Relaxed point defects in Ta2Ni2Mg2O9 (P-3c1)

Each is one defect in a periodic cell, named by the atoms that it adds and removes. Nearby atoms may have rearranged, and its site needn't be the most stable one. Unless it was free, the lattice is the bulk crystal's, which may come from another functional.

One O vacancy (Mg16Ni16O71Ta16), relaxed in r2SCAN+U:
119
Lattice="-10.2899 0 0 5.145 -8.9113 0 -15.4349 8.9113 13.9574" pbc="T T T"
Ni -2.58 -1.497 0.142
Ni -0.024 -5.953 0.168
Ni -7.701 -1.482 0.154
Ni -5.093 -6.101 0.281
O -9.529 -1.52 1.142
O -1.699 0.123 1.15
O 0.963 -7.482 1.178
O -6.958 -6.015 1.186
O -1.835 -6.022 1.206
O -4.301 -4.357 1.191
O 0.851 -4.336 1.176
O -6.757 -3.021 1.171
O -1.609 -3.025 1.175
O -4.383 -1.553 1.171
O -6.875 0.12 1.202
Ta -7.711 -4.457 1.971
Ta -2.584 -4.451 1.98
Ta -10.312 -0.034 1.975
Ta -5.141 -0.007 1.975
Mg -10.287 -2.994 2.652
Mg -5.144 -2.966 2.657
Mg -12.867 1.502 2.658
Mg -7.663 1.505 2.708
O -11.017 -1.266 3.449
O -8.8 0.032 3.443
O -8.457 -5.728 3.489
O -3.311 -5.738 3.497
O -1.087 -4.453 3.492
O -6.235 -4.443 3.482
O -8.459 -3.158 3.478
O -3.311 -3.166 3.486
O -5.877 -1.278 3.488
O -3.647 0 3.479
O -11.015 1.303 3.458
O -5.856 1.294 3.496
Mg -5.145 -5.917 4.304
Mg 0.012 -5.929 4.322
Mg -7.713 -1.472 4.294
Mg -2.568 -1.481 4.312
Ta -7.715 -4.441 4.989
Ta -2.564 -4.449 4.997
Ta -10.276 0.04 4.986
Ta -5.133 0.008 4.994
O -9.434 -4.561 5.796
O -4.287 -4.559 5.797
O -12.091 -2.891 5.785
O -6.955 -2.893 5.79
O -9.326 -1.408 5.766
O -4.171 -1.425 5.796
O -11.994 -0.101 5.775
O -6.86 -0.102 5.788
O -14.664 1.555 5.8
O -9.517 1.567 5.794
O -11.895 3.037 5.79
O -6.751 3.031 5.803
Ni -10.284 -2.958 6.802
Ni -5.142 -2.961 6.809
Ni -12.856 1.497 6.807
Ni -7.705 1.495 6.82
Ni -12.857 -1.478 7.145
Ni -7.714 -1.475 7.139
Ni -15.43 2.976 7.154
Ni -10.285 2.987 7.151
O -8.677 -3.017 8.141
O -11.045 -1.539 8.144
O -5.906 -1.541 8.145
O -13.711 0.121 8.146
O -11.245 1.439 8.145
O -16.288 4.579 8.149
O -13.82 -3.022 8.153
O -8.57 0.122 8.15
O -16.391 1.434 8.159
O -13.618 2.911 8.151
O -8.474 2.912 8.158
O -11.143 4.579 8.152
Ta -15.427 -0.003 8.964
Ta -10.29 0.009 8.96
Ta -18.004 4.463 8.968
Ta -12.867 4.465 8.96
Mg -12.863 1.49 9.643
Mg -20.582 5.936 9.647
Mg -15.439 5.944 9.642
Mg -18.009 1.488 9.651
O -14.696 -1.287 10.455
O -9.546 -1.283 10.46
O -16.921 0.001 10.468
O -11.779 -0.005 10.456
O -14.692 1.285 10.464
O -9.556 1.287 10.471
O -17.265 3.168 10.47
O -12.124 3.173 10.464
O -19.494 4.445 10.472
O -14.352 4.457 10.454
O -17.268 5.735 10.465
O -12.129 5.747 10.454
Mg -12.874 -1.494 11.282
Mg -7.717 -1.487 11.289
Mg -15.433 2.971 11.295
Mg -10.305 2.972 11.335
Ta -15.448 0.014 11.979
Ta -10.295 -0.009 11.968
Ta -18.023 4.427 11.982
Ta -12.861 4.456 11.971
O -18.882 -0.124 12.797
O -13.716 -0.122 12.772
O -16.179 1.544 12.789
O -11.061 1.529 12.785
O -18.976 3.014 12.803
O -13.831 3.028 12.781
O -16.297 4.333 12.785
O -21.445 4.35 12.756
O -18.773 5.99 12.777
O -13.626 6.009 12.772
O -21.542 7.476 12.78
O -16.404 7.466 12.765
Ni -12.877 1.493 13.769
Ni -20.585 5.908 13.775
Ni -15.437 5.932 13.765
Ni -18.145 1.47 13.903
